Relaxed point defects in NbRuSb (F-43m)

Each is one defect in a periodic cell, named by the atoms that it adds and removes. Nearby atoms may have rearranged, and its site needn't be the most stable one. Unless it was free, the lattice is the bulk crystal's, which may come from another functional.

One Nb vacancy (Nb15Ru16Sb16, charge -1, atomic moments summing to 1.7 μB), loosely relaxed in r2SCAN+rVV10:
47
Lattice="-6.1451 6.1451 -6.1451 6.1451 6.1451 -6.1451 -6.1451 -6.1451 -6.1451" pbc="T T T"
Sb -9.203 3.085 -15.37
Ru -4.602 4.609 -13.832
Nb -6.12 0.002 -12.289
Sb -3.032 0.005 -12.286
Sb -0.005 3.047 -12.283
Nb -9.226 3.054 -12.304
Sb -6.139 3.078 -12.29
Nb -3.059 3.056 -12.289
Sb -3.072 6.144 -12.291
Nb -0.002 6.134 -12.29
Ru -10.725 1.525 -10.762
Ru -7.693 4.595 -10.754
Ru -4.596 7.685 -10.756
Ru -4.609 1.549 -10.741
Ru -1.554 4.602 -10.739
Ru -1.543 10.727 -10.743
Sb -9.202 -3.082 -9.203
Nb -9.225 -0.015 -9.234
Sb -6.138 0.001 -9.211
Nb -3.06 -0.001 -9.233
Sb -0.004 0.008 -9.242
Nb -6.178 3.086 -9.206
Sb -3.106 3.102 -9.189
Nb -0.013 3.057 -9.233
Sb 3.047 3.058 -9.231
Sb -6.145 6.143 -9.235
Sb 0.005 6.143 -9.22
Nb 3.085 6.137 -9.203
Nb -3.081 6.17 -9.203
Nb 0.019 9.229 -9.229
Ru -4.603 -1.543 -7.68
Ru -7.692 1.538 -7.693
Ru -1.553 1.552 -7.688
Ru 1.535 4.606 -7.685
Ru -1.524 7.685 -7.69
Ru -4.628 4.647 -7.649
Nb -0.002 0.001 -6.159
Nb 3.086 3.088 -6.151
Sb -3.073 0 -6.147
Sb -6.144 3.065 -6.146
Nb -3.08 3.088 -6.119
Sb 0.004 3.072 -6.147
Sb -3.043 6.143 -6.144
Ru -4.596 1.536 -4.607
Ru -1.524 4.6 -4.602
Nb 0.022 3.06 -3.062
Ru -1.541 1.543 -1.568

One Nb vacancy (Nb15Ru16Sb16, charge -3, atomic moments summing to 1.7 μB), loosely relaxed in r2SCAN+rVV10:
47
Lattice="-6.1451 6.1451 -6.1451 6.1451 6.1451 -6.1451 -6.1451 -6.1451 -6.1451" pbc="T T T"
Sb -9.234 3.053 -15.341
Ru -4.621 4.619 -13.832
Sb -9.278 0.008 -12.288
Sb -3.009 0.008 -12.292
Nb -9.221 3.062 -12.261
Sb -6.143 3.078 -12.29
Nb -3.066 3.061 -12.321
Sb -3.071 6.141 -12.289
Ru -4.611 1.528 -10.759
Ru -7.664 4.619 -10.751
Ru -1.526 4.6 -10.766
Ru -4.61 7.673 -10.752
Ru -10.647 1.609 -10.662
Sb 0.004 0.009 -9.284
Nb -9.215 0.022 -9.223
Sb -6.141 -0.005 -9.211
Nb -3.069 -0.021 -9.224
Nb -6.135 3.078 -9.212
Sb -3.052 3.053 -9.24
Nb 0.025 3.062 -9.227
Sb 3.109 3.112 -9.179
Nb -3.072 6.124 -9.213
Sb 0 6.141 -9.22
Nb 3.073 6.166 -9.214
Nb -0.007 9.224 -9.224
Ru 4.508 7.75 -7.774
Ru -4.614 -1.547 -7.67
Ru -7.67 1.534 -7.67
Ru -1.533 1.529 -7.686
Ru -4.557 4.564 -7.719
Ru 1.533 4.62 -7.666
Ru -1.531 7.674 -7.677
Nb -3.074 3.08 -6.162
Sb -6.143 -3.184 -6.144
Nb -6.143 -0.023 -6.144
Sb -3.071 -0.004 -6.146
Nb 0.002 0.001 -6.148
Sb -6.143 3.108 -6.144
Sb 0.002 3.069 -6.145
Nb 3.077 3.08 -6.13
Nb 0.002 6.146 -6.145
Ru -4.616 1.534 -4.621
Ru -1.529 4.621 -4.626
Ru 4.561 4.564 -4.573
Sb -3.103 3.113 -3.112
Nb -0.02 3.062 -3.065
Sb 0.001 0.007 -3.005

One Nb vacancy (Nb15Ru16Sb16, charge -2, atomic moments summing to 0.9 μB), loosely relaxed in r2SCAN+rVV10:
47
Lattice="-6.1451 6.1451 -6.1451 6.1451 6.1451 -6.1451 -6.1451 -6.1451 -6.1451" pbc="T T T"
Sb -9.214 3.066 -15.353
Sb -6.141 6.146 -15.4
Ru -4.607 4.609 -13.833
Ru -1.533 7.684 -13.821
Sb -9.265 0.001 -12.29
Sb -3.049 0.002 -12.29
Nb -9.225 3.058 -12.275
Sb -6.146 3.079 -12.29
Nb -3.065 3.061 -12.296
Sb -3.072 6.146 -12.289
Ru -4.613 1.536 -10.758
Ru -1.536 4.603 -10.762
Ru -10.697 1.576 -10.705
Ru -4.605 7.683 -10.75
Sb -9.216 -3.063 -9.226
Nb -9.218 0.006 -9.227
Sb -6.145 0 -9.214
Nb -3.067 -0.005 -9.229
Nb -6.144 3.082 -9.209
Sb -3.062 3.062 -9.228
Nb 0.005 3.063 -9.229
Sb 3.085 3.085 -9.203
Sb -6.141 6.148 -9.182
Nb -3.076 6.134 -9.208
Sb -0.001 6.145 -9.222
Nb 3.078 6.147 -9.21
Nb 0.008 9.223 -9.226
Ru -4.607 -1.543 -7.683
Ru -1.534 1.531 -7.686
Ru -4.564 4.57 -7.718
Ru 1.532 4.612 -7.681
Ru -1.531 7.677 -7.679
Ru 4.566 7.703 -7.711
Nb -3.076 3.082 -6.152
Sb -6.141 -3.118 -6.145
Nb -6.143 -0.004 -6.147
Sb -3.072 -0.001 -6.146
Nb 0.002 0.001 -6.148
Sb -6.14 3.106 -6.144
Sb 0.001 3.07 -6.146
Nb 3.082 3.085 -6.139
Nb -0.006 6.146 -6.147
Ru -1.535 -1.531 -4.605
Ru -4.605 1.539 -4.611
Ru -1.532 4.612 -4.617
Ru 4.575 4.588 -4.589
Nb 0.004 3.064 -3.065

One Ru vacancy (Nb16Ru15Sb16, charge +4, atomic moments summing to 1.8 μB), relaxed in r2SCAN+rVV10:
47
Lattice="-6.1451 6.1451 -6.1451 6.1451 6.1451 -6.1451 -6.1451 -6.1451 -6.1451" pbc="T T T"
Ru -4.58 4.628 -13.853
Ru -7.682 1.554 -13.819
Nb -6.152 0.005 -12.292
Nb 0.02 0.043 -12.255
Sb -6.133 3.088 -12.308
Nb -3.075 3.073 -12.29
Sb -3.063 6.14 -12.281
Sb -9.265 0.051 -12.246
Nb -9.252 3.034 -12.25
Ru -4.604 1.539 -10.761
Ru -7.683 4.588 -10.782
Ru -1.512 10.766 -10.783
Ru -7.684 -1.523 -10.74
Ru -1.507 4.584 -10.738
Nb -9.251 0.044 -9.261
Sb 0.041 0.04 -9.267
Nb 0.027 3.028 -9.268
Sb -6.13 -0.011 -9.211
Nb -3.074 0.005 -9.225
Nb -6.15 3.07 -9.227
Sb -3.091 3.089 -9.205
Nb -3.085 6.152 -9.209
Sb -0.013 6.159 -9.216
Nb 0.002 9.226 -9.229
Ru -4.579 -1.556 -7.668
Ru -7.681 1.513 -7.706
Ru -1.505 1.555 -7.71
Ru -4.631 4.631 -7.666
Ru 1.512 4.588 -7.711
Sb -3.063 0.015 -6.156
Nb 0.004 0.008 -6.16
Sb -6.157 3.063 -6.158
Nb 3.061 3.069 -6.161
Sb 3.051 6.134 -6.162
Sb -6.104 -3.114 -6.11
Nb -6.142 -0.008 -6.145
Nb -3.085 3.088 -6.141
Sb -0.013 3.084 -6.139
Ru -4.606 1.536 -4.617
Ru 1.54 1.539 -4.617
Sb -3.115 -3.113 -3.117
Nb -3.083 -0.01 -3.083
Sb -0.012 -0.005 -3.09
Sb -3.066 3.064 -3.067
Nb 0.001 3.068 -3.069
Sb 3.079 3.082 -3.085
Ru -1.51 1.512 -1.526

One Ru vacancy (Nb16Ru15Sb16, charge +1, atomic moments summing to 0.9 μB), relaxed in r2SCAN+rVV10:
47
Lattice="-6.1451 6.1451 -6.1451 6.1451 6.1451 -6.1451 -6.1451 -6.1451 -6.1451" pbc="T T T"
Nb -6.14 3.085 -15.37
Ru -4.586 4.632 -13.855
Ru -7.69 1.549 -13.817
Nb -12.24 0.045 -12.251
Sb -6.132 3.088 -12.307
Nb -3.062 3.072 -12.294
Nb -6.141 6.148 -12.308
Sb -3.063 6.145 -12.285
Sb -0.009 9.209 -12.297
Sb -9.26 0.053 -12.243
Sb 0.044 3.023 -12.243
Ru -4.608 1.537 -10.759
Ru -7.692 4.593 -10.772
Ru -7.691 -1.521 -10.747
Ru -1.526 4.594 -10.747
Nb -9.27 0.049 -9.269
Sb 0.044 0.053 -9.274
Sb -9.261 3.022 -9.274
Nb 0.054 3.024 -9.272
Nb -6.14 -3.075 -9.211
Sb -6.132 -0.012 -9.208
Nb -3.063 0.002 -9.224
Nb -6.154 3.071 -9.224
Sb -3.084 3.089 -9.208
Nb -3.077 6.149 -9.211
Sb -0.008 6.155 -9.22
Sb -3.063 9.222 -9.231
Ru -4.586 -1.559 -7.664
Ru -7.692 1.523 -7.702
Ru -1.525 1.55 -7.703
Ru -4.631 4.632 -7.665
Ru 1.515 4.585 -7.711
Sb -3.062 0.012 -6.152
Nb 3.069 3.072 -6.163
Sb 3.059 6.134 -6.162
Nb -3.124 -3.117 -6.102
Nb -6.14 -0.012 -6.148
Nb -3.077 3.086 -6.148
Sb -0.009 3.077 -6.142
Nb -0.01 6.147 -6.149
Ru -4.608 1.536 -4.615
Ru 1.537 1.537 -4.616
Ru 4.619 4.624 -4.627
Nb -3.077 -0.011 -3.08
Sb -0.009 0 -3.087
Sb -3.063 3.066 -3.075
Ru -1.526 1.523 -1.527

One Sb vacancy (Nb16Ru16Sb15, charge -1, atomic moments summing to 1.6 μB), loosely relaxed in r2SCAN+rVV10:
47
Lattice="-6.1451 6.1451 -6.1451 6.1451 6.1451 -6.1451 -6.1451 -6.1451 -6.1451" pbc="T T T"
Ru -7.658 4.628 -16.889
Ru -4.616 4.591 -13.821
Ru -1.547 7.681 -13.829
Sb -9.182 0.032 -12.262
Sb -6.154 3.039 -12.28
Nb -3.076 3.059 -12.299
Sb -3.114 6.154 -12.301
Nb -0.051 6.181 -12.331
Nb -3.064 9.206 -12.316
Nb -12.226 0.058 -12.236
Ru -4.59 1.504 -10.789
Ru -1.576 4.613 -10.762
Ru 1.558 1.597 -10.697
Ru -4.619 7.669 -10.741
Sb -6.153 0.014 -9.255
Sb 0.018 6.129 -9.268
Nb -9.21 0.021 -9.212
Nb -3.075 -0.006 -9.234
Sb 0.018 0.018 -9.173
Nb -6.204 3.073 -9.221
Sb -3.125 3.072 -9.221
Nb -0.07 3.071 -9.222
Sb -6.154 6.134 -9.185
Nb -3.076 6.148 -9.21
Sb -3.061 9.218 -9.222
Nb 0.009 9.217 -9.222
Ru -7.658 -4.595 -7.666
Ru -4.617 -1.527 -7.703
Ru -1.576 1.531 -7.681
Ru 1.56 4.546 -7.747
Ru -4.591 4.636 -7.657
Ru -1.513 7.662 -7.7
Sb 0.018 3.026 -6.165
Sb -6.154 3.108 -6.16
Nb 0.064 6.086 -6.208
Sb 3.109 6.113 -6.18
Nb -3.066 -3.063 -6.128
Sb -6.127 -3.024 -6.131
Sb -3.114 -0.007 -6.14
Nb -0.051 -0.037 -6.113
Nb -3.075 3.085 -6.145
Ru -1.548 -1.535 -4.612
Ru -4.618 1.553 -4.624
Ru -1.513 4.594 -4.63
Nb -3.065 -0.022 -3.087
Sb -3.061 3.072 -3.076
Nb 0.009 3.071 -3.076

One interstitial Nb atom (Nb17Ru16Sb16, charge +1), loosely relaxed in r2SCAN+rVV10:
49
Lattice="-6.1451 6.1451 -6.1451 6.1451 6.1451 -6.1451 -6.1451 -6.1451 -6.1451" pbc="T T T"
Sb -6.084 6.089 -15.308
Ru -4.62 4.61 -13.821
Sb -9.171 0.002 -12.29
Nb -9.215 3.068 -12.304
Sb -6.163 3.055 -12.284
Nb -3.133 3.127 -12.336
Sb -3.068 6.168 -12.285
Nb -0.005 6.151 -12.293
Sb -0.005 9.185 -12.284
Ru -10.754 1.505 -10.786
Ru -4.61 1.539 -10.753
Ru -7.688 4.594 -10.757
Ru -1.549 4.602 -10.76
Ru -1.513 10.766 -10.771
Nb -1.544 1.556 -10.734
Nb -9.214 -0.013 -9.223
Sb -6.162 0.008 -9.236
Nb -3.132 -0.045 -9.165
Sb -9.229 3.051 -9.241
Nb -6.177 3.066 -9.225
Nb 0.047 3.122 -9.169
Sb -0.002 6.147 -9.233
Nb 3.073 6.131 -9.212
Nb -3.06 6.179 -9.233
Sb -3.058 9.225 -9.236
Nb 0.011 9.211 -9.218
Sb -3.15 3.141 -9.15
Ru -4.619 -1.53 -7.68
Ru -7.688 1.535 -7.698
Ru -1.548 1.531 -7.689
Ru -4.622 4.628 -7.663
Ru 1.561 4.614 -7.677
Ru -1.531 7.68 -7.699
Sb -6.084 -3.017 -6.202
Nb 3.073 3.079 -6.16
Nb -6.071 6.087 -6.203
Nb 0.008 6.138 -6.154
Sb 3.023 6.094 -6.196
Sb -3.068 0.007 -6.124
Nb -0.004 -0.001 -6.139
Nb -3.06 3.059 -6.113
Sb -0.002 3.059 -6.142
Ru -4.604 1.533 -4.605
Ru 1.54 1.542 -4.612
Ru -1.532 4.593 -4.612
Sb -0.006 0.007 -3.105
Sb -3.057 3.055 -3.066
Nb 0.01 3.074 -3.079
Ru -1.514 1.52 -1.524

One interstitial Nb atom (Nb17Ru16Sb16, charge +3), relaxed in r2SCAN+rVV10:
49
Lattice="-6.1451 6.1451 -6.1451 6.1451 6.1451 -6.1451 -6.1451 -6.1451 -6.1451" pbc="T T T"
Sb -6.074 6.071 -15.291
Ru -1.529 1.542 -13.806
Ru -4.589 4.594 -13.807
Nb -3.145 3.136 -12.353
Nb -9.192 3.059 -12.294
Sb -6.164 3.057 -12.287
Sb -3.074 6.187 -12.29
Nb -0.021 6.168 -12.289
Sb -0.014 9.201 -12.279
Ru -10.762 1.505 -10.786
Ru -4.587 1.539 -10.752
Ru -7.68 4.592 -10.756
Ru -1.564 4.588 -10.78
Ru 1.526 7.679 -10.751
Ru -1.528 -1.513 -10.749
Nb -1.497 1.564 -10.728
Nb -3.144 -0.061 -9.153
Nb -9.191 -0.003 -9.233
Sb -6.164 0.004 -9.233
Sb -9.226 3.054 -9.237
Nb -6.167 3.07 -9.221
Nb 0.06 3.132 -9.157
Sb -0.011 6.131 -9.236
Nb 3.068 6.139 -9.207
Nb -3.069 6.171 -9.238
Sb -3.063 9.204 -9.233
Nb -0.006 9.193 -9.222
Sb -3.146 3.143 -9.148
Ru -4.589 -1.516 -7.698
Ru -7.68 1.536 -7.698
Ru -1.563 1.511 -7.702
Ru -4.628 4.628 -7.663
Ru 1.56 4.619 -7.673
Ru -1.526 7.678 -7.699
Sb -6.075 -3 -6.22
Sb -0.01 3.055 -6.158
Nb 3.069 3.084 -6.153
Nb -6.069 6.084 -6.209
Sb -3.026 6.142 -6.15
Nb 0.018 6.136 -6.156
Sb 3.032 6.095 -6.196
Sb -3.074 0.001 -6.104
Nb -0.02 0.003 -6.122
Nb -3.068 3.053 -6.12
Ru 1.527 1.541 -4.611
Ru -1.526 4.593 -4.614
Sb -0.014 0.012 -3.091
Sb -3.063 3.059 -3.088
Nb -0.006 3.069 -3.098

One interstitial Sb atom (Nb16Ru16Sb17, charge -1), loosely relaxed in r2SCAN+rVV10:
49
Lattice="-6.1451 6.1451 -6.1451 6.1451 6.1451 -6.1451 -6.1451 -6.1451 -6.1451" pbc="T T T"
Ru -4.695 7.52 -16.981
Sb -6.15 6.11 -15.352
Sb -2.127 9.945 -14.394
Ru -4.607 4.585 -13.83
Nb -9.199 3.005 -12.494
Sb -3.056 -0.01 -12.253
Sb -6.153 3.029 -12.29
Sb -0.047 3.001 -12.335
Nb -3.096 3.053 -12.306
Nb -6.153 6.102 -12.278
Sb -3.082 6.117 -12.294
Nb -3.092 9.148 -12.09
Ru -4.578 1.489 -10.768
Ru -1.581 4.55 -10.764
Ru -7.596 4.652 -10.837
Ru -4.643 7.627 -10.735
Ru -1.536 10.685 -10.704
Nb -5.972 3.004 -9.254
Sb -9.218 -3.032 -9.221
Nb -3.075 -0.066 -9.218
Nb -9.222 0.039 -9.221
Sb -6.146 -0.031 -9.23
Sb -3.071 3.018 -9.22
Nb -0.168 3.004 -9.194
Sb -6.113 6.119 -9.206
Nb -3.072 6.086 -9.221
Sb -0.029 6.112 -9.233
Nb 3.065 6.262 -9.206
Sb -3.076 9.133 -9.219
Nb 0.021 9.185 -9.195
Ru -4.61 -1.6 -7.733
Ru -1.571 1.488 -7.673
Ru -4.561 4.549 -7.679
Ru -1.505 7.627 -7.71
Ru 4.582 7.675 -7.707
Ru -7.599 1.39 -7.607
Ru 1.46 4.663 -7.593
Sb -3.085 -0.02 -6.174
Sb 0.007 3.03 -6.154
Nb -6.151 6.047 -6.151
Nb 0.008 6.102 -6.16
Nb -6.142 -0.089 -6.149
Sb -6.092 3.002 -6.097
Nb -3.05 3.048 -6.135
Sb -3.062 6.115 -6.147
Ru -4.583 1.524 -4.588
Ru -1.537 4.583 -4.61
Sb -3.982 -2.389 -4.017
Nb -0.024 3.044 -3.099

Nb in place of one Ru atom (Nb17Ru15Sb16, charge +1), loosely relaxed in r2SCAN+rVV10:
48
Lattice="-6.1451 6.1451 -6.1451 6.1451 6.1451 -6.1451 -6.1451 -6.1451 -6.1451" pbc="T T T"
Sb -3.079 9.189 -15.358
Nb -3.062 6.11 -15.332
Ru -4.628 4.594 -13.817
Ru -1.53 7.684 -13.806
Nb -9.108 3.159 -12.38
Nb -0.093 12.158 -12.369
Sb -9.22 -0.011 -12.264
Sb -3.085 0.011 -12.266
Sb -6.142 3.055 -12.273
Nb -3.121 3.079 -12.3
Sb -3.098 6.156 -12.3
Sb 0.006 9.192 -12.273
Ru -4.622 1.535 -10.757
Nb 1.437 1.617 -10.842
Ru -7.668 4.619 -10.752
Ru 1.526 7.682 -10.753
Ru -1.561 10.715 -10.757
Ru -1.589 4.646 -10.744
Sb -6.173 0.015 -9.234
Nb -3.096 -0.02 -9.201
Sb -0.005 -0.003 -9.216
Sb -3.085 3.049 -9.229
Nb -6.134 3.078 -9.207
Nb -3.068 6.12 -9.22
Sb 0.012 6.149 -9.234
Nb 3.08 6.142 -9.195
Sb -3.097 9.19 -9.226
Nb -0.018 9.202 -9.206
Sb 3.047 9.224 -9.231
Nb -0.088 3.145 -9.09
Ru -4.602 -1.492 -7.732
Ru -4.627 4.577 -7.696
Ru 1.52 4.62 -7.654
Ru -1.523 7.675 -7.696
Ru 4.558 7.667 -7.722
Ru -1.562 1.534 -7.647
Sb -6.228 -2.983 -6.232
Nb -6.16 0.025 -6.159
Nb -3.076 3.056 -6.152
Nb 0.011 6.132 -6.154
Sb -3.097 0.005 -6.12
Nb -0.016 -0.015 -6.134
Sb 0.006 3.054 -6.123
Nb 3.07 3.076 -6.136
Ru 1.527 1.53 -4.618
Ru -1.528 4.581 -4.616
Sb 0.013 0.016 -3.08
Nb -0.015 3.084 -3.102

Nb in place of one Ru atom (Nb17Ru15Sb16, charge +3, atomic moments summing to 1.8 μB), loosely relaxed in r2SCAN+rVV10:
48
Lattice="-6.1451 6.1451 -6.1451 6.1451 6.1451 -6.1451 -6.1451 -6.1451 -6.1451" pbc="T T T"
Nb -6.155 3.061 -15.349
Nb -3.014 6.072 -15.301
Sb -3.056 9.229 -15.338
Ru -4.603 4.592 -13.82
Sb -3.076 0.019 -12.274
Sb -6.131 3.055 -12.274
Nb -3.11 3.086 -12.302
Sb -0.056 3.116 -12.309
Nb -6.153 6.133 -12.284
Sb -3.09 6.167 -12.292
Ru -4.606 1.534 -10.75
Ru -1.574 4.646 -10.755
Ru -4.608 7.678 -10.761
Ru -1.545 10.735 -10.771
Ru 1.533 7.677 -10.746
Sb -6.146 0.01 -9.232
Nb -3.097 -0.011 -9.208
Sb -0.007 0.01 -9.215
Nb -6.119 3.081 -9.209
Sb -3.071 3.062 -9.233
Nb -3.071 6.134 -9.233
Sb 0.014 6.144 -9.233
Nb 3.081 6.156 -9.203
Sb -3.085 9.203 -9.242
Nb -0.079 3.143 -9.138
Ru -4.588 -1.517 -7.709
Ru -7.656 1.535 -7.666
Ru -1.559 1.534 -7.665
Ru -4.625 4.581 -7.707
Ru 1.535 4.623 -7.663
Ru -1.515 7.694 -7.712
Nb -2.987 -2.974 -6.243
Nb -6.154 0.021 -6.159
Nb -3.066 3.046 -6.156
Nb -6.2 6.065 -6.216
Sb -3.027 6.089 -6.158
Nb 0.04 6.13 -6.156
Sb -3.091 0.022 -6.125
Sb -6.126 3.056 -6.126
Sb 0.016 3.052 -6.143
Nb 3.083 3.085 -6.135
Nb -4.587 -4.586 -4.67
Ru -1.518 -1.516 -4.629
Ru -1.498 4.566 -4.604
Sb 0.012 0.014 -3.089
Sb -3.088 3.067 -3.091
Nb -0.007 3.079 -3.085
Ru -1.558 1.524 -1.569

Nb in place of one Sb atom (Nb17Ru16Sb15, charge -2), relaxed in r2SCAN+rVV10:
48
Lattice="-6.1451 6.1451 -6.1451 6.1451 6.1451 -6.1451 -6.1451 -6.1451 -6.1451" pbc="T T T"
Ru -4.614 4.607 -13.823
Sb -9.231 0.02 -12.273
Nb -9.217 3.071 -12.277
Sb -6.147 3.071 -12.291
Nb -3.073 3.072 -12.296
Nb -6.125 6.146 -12.297
Sb -3.059 6.164 -12.313
Nb -3.073 9.216 -12.31
Ru -4.591 1.516 -10.777
Ru -1.554 4.626 -10.778
Ru -4.613 7.672 -10.76
Ru 1.536 1.58 -10.712
Ru -7.68 4.563 -10.713
Nb -9.218 0.016 -9.222
Sb -6.147 0.002 -9.222
Nb -3.073 -0.003 -9.222
Sb 0.001 0.001 -9.22
Nb -6.115 3.071 -9.222
Sb -3.072 3.072 -9.22
Nb -0.031 3.07 -9.221
Nb -3.072 6.144 -9.221
Sb 0.002 6.141 -9.223
Nb 0 9.215 -9.222
Ru -4.613 -1.531 -7.685
Ru -1.555 1.515 -7.667
Ru -7.681 1.581 -7.731
Ru -4.59 4.626 -7.667
Ru 1.536 4.562 -7.731
Ru -1.531 7.672 -7.685
Sb -6.146 3.073 -6.15
Sb 0.002 3.07 -6.152
Sb 3.059 6.126 -6.167
Nb 6.125 6.14 -6.152
Sb -6.144 -3.073 -6.146
Nb -6.126 -0.004 -6.147
Sb -3.058 -0.02 -6.129
Nb -3.071 3.072 -6.148
Nb -0.018 6.146 -6.147
Ru -4.613 1.533 -4.621
Ru -1.531 4.608 -4.621
Ru 4.613 4.614 -4.615
Nb -3.072 -3.073 -3.076
Nb -3.072 -0.017 -3.077
Sb 0 -0.002 -3.074
Sb -3.072 3.072 -3.075
Nb 0 3.071 -3.077
Sb 3.073 3.072 -3.075
Ru -1.531 1.532 -1.533

Nb in place of one Sb atom (Nb17Ru16Sb15, charge -4), relaxed in r2SCAN+rVV10:
48
Lattice="-6.1451 6.1451 -6.1451 6.1451 6.1451 -6.1451 -6.1451 -6.1451 -6.1451" pbc="T T T"
Ru -7.672 4.613 -16.9
Ru -4.617 4.601 -13.826
Nb -3.073 9.215 -12.352
Sb -9.218 0.008 -12.286
Sb -6.145 3.07 -12.289
Nb -3.073 3.071 -12.291
Nb -6.135 6.147 -12.298
Sb -3.073 6.151 -12.3
Nb -9.216 3.072 -12.236
Ru -4.591 1.527 -10.766
Ru 1.512 1.516 -10.776
Ru -7.654 4.631 -10.78
Ru -1.553 4.615 -10.765
Sb -6.144 0.004 -9.225
Nb -3.073 0.001 -9.223
Sb 0 0.003 -9.218
Nb -9.216 0.056 -9.221
Nb -9.215 3.073 -9.22
Nb -6.187 3.069 -9.224
Sb -3.073 3.072 -9.22
Nb 0.04 3.071 -9.22
Sb -6.144 6.143 -9.218
Nb -3.072 6.139 -9.221
Sb 0 6.141 -9.226
Nb 0 9.215 -9.222
Ru -7.672 -4.607 -7.679
Ru -4.617 -1.533 -7.691
Ru -7.654 1.513 -7.662
Ru -1.554 1.527 -7.678
Ru -4.593 4.615 -7.677
Ru 1.508 4.628 -7.665
Ru -1.527 7.675 -7.69
Sb -6.144 3.076 -6.152
Nb -3.071 3.072 -6.154
Sb 0 3.067 -6.152
Sb 3.073 6.136 -6.156
Nb 6.133 6.14 -6.153
Sb -6.145 -3.071 -6.144
Nb -6.135 -0.005 -6.146
Sb -3.073 -0.007 -6.143
Nb -0.009 6.146 -6.147
Ru -4.618 1.539 -4.62
Ru 1.528 1.529 -4.61
Ru -1.528 4.602 -4.618
Nb -3.074 -0.059 -3.078
Sb -3.072 3.071 -3.075
Nb 0.001 3.072 -3.077
Sb 3.073 3.072 -3.076

Nb in place of one Sb atom (Nb17Ru16Sb15, charge -3, atomic moments summing to 0.9 μB), relaxed in r2SCAN+rVV10:
48
Lattice="-6.1451 6.1451 -6.1451 6.1451 6.1451 -6.1451 -6.1451 -6.1451 -6.1451" pbc="T T T"
Ru -4.614 4.605 -13.825
Sb -9.226 0.015 -12.278
Nb -9.217 3.071 -12.255
Sb -6.146 3.071 -12.29
Nb -3.073 3.07 -12.295
Nb -6.13 6.146 -12.297
Sb -3.064 6.159 -12.308
Nb -3.073 9.215 -12.332
Ru -4.591 1.522 -10.771
Ru -1.554 4.62 -10.771
Ru -4.615 7.673 -10.757
Ru -1.53 10.758 -10.758
Ru 1.52 1.546 -10.746
Ru -7.665 4.597 -10.746
Nb -9.217 0.037 -9.222
Sb -6.146 0.003 -9.224
Nb -3.073 -0.002 -9.222
Sb 0 0.001 -9.219
Nb -6.145 3.071 -9.222
Sb -3.072 3.072 -9.22
Nb 0 3.071 -9.221
Sb -6.144 6.144 -9.219
Nb -3.071 6.143 -9.222
Sb 0.001 6.141 -9.225
Nb 0 9.215 -9.222
Ru -7.674 -4.61 -7.679
Ru -4.615 -1.532 -7.688
Ru -7.665 1.546 -7.697
Ru -1.554 1.521 -7.673
Ru -4.59 4.621 -7.673
Ru 1.52 4.596 -7.697
Ru -1.53 7.673 -7.687
Sb -6.144 3.075 -6.151
Nb -3.072 3.071 -6.15
Sb 0.001 3.068 -6.152
Sb 3.064 6.13 -6.162
Nb 6.129 6.14 -6.152
Sb -6.145 -3.072 -6.146
Nb -6.13 -0.004 -6.146
Sb -3.064 -0.015 -6.133
Nb -0.013 6.146 -6.147
Ru -4.615 1.536 -4.62
Ru -1.53 4.605 -4.62
Nb -3.072 -3.073 -3.075
Nb -3.073 -0.04 -3.077
Sb -3.072 3.071 -3.075
Nb 0 3.072 -3.078
Sb 3.073 3.072 -3.076

Ru in place of one Sb atom (Nb16Ru17Sb15, charge -1, atomic moments summing to 1.9 μB), relaxed in r2SCAN+rVV10:
48
Lattice="-6.1451 6.1451 -6.1451 6.1451 6.1451 -6.1451 -6.1451 -6.1451 -6.1451" pbc="T T T"
Ru -7.662 4.621 -16.904
Nb -3.064 6.155 -15.312
Ru -4.614 4.602 -13.835
Ru -1.545 7.618 -13.768
Sb -9.223 0.034 -12.259
Nb -0.003 0.008 -12.284
Nb -3.083 3.05 -12.29
Sb -6.144 3.077 -12.291
Sb 0.015 3.07 -12.269
Sb -3.098 6.116 -12.264
Nb -0.011 6.127 -12.279
Nb -3.064 9.162 -12.307
Ru -4.624 1.502 -10.79
Ru 1.529 7.683 -10.755
Ru -1.56 4.591 -10.741
Ru 1.638 1.649 -10.643
Sb -6.144 0.002 -9.215
Nb -3.084 0.003 -9.243
Sb 0.015 0.022 -9.222
Ru -9.093 3.072 -9.222
Nb -6.295 3.071 -9.222
Sb -3.149 3.072 -9.221
Nb -0.043 3.07 -9.222
Sb -6.143 6.144 -9.228
Nb -3.084 6.139 -9.202
Sb 0.015 6.122 -9.219
Sb -3.059 9.218 -9.221
Nb 0.002 9.216 -9.222
Ru 1.634 4.494 -7.798
Ru -7.661 -4.612 -7.671
Ru -4.615 -1.542 -7.69
Ru -1.56 1.552 -7.702
Ru -4.626 4.638 -7.655
Ru -1.518 7.666 -7.686
Sb -3.098 0.029 -6.177
Nb -0.01 0.014 -6.166
Sb -6.145 3.067 -6.15
Nb -3.084 3.092 -6.155
Sb 0.015 3.074 -6.17
Nb -0.002 6.13 -6.162
Sb 3.067 6.109 -6.183
Nb -3.063 -3.02 -6.136
Ru -1.543 -1.474 -4.676
Ru 1.53 1.539 -4.609
Ru -1.518 4.607 -4.626
Nb -3.063 -0.015 -3.131
Sb -3.059 3.07 -3.076
Nb 0.002 3.072 -3.075
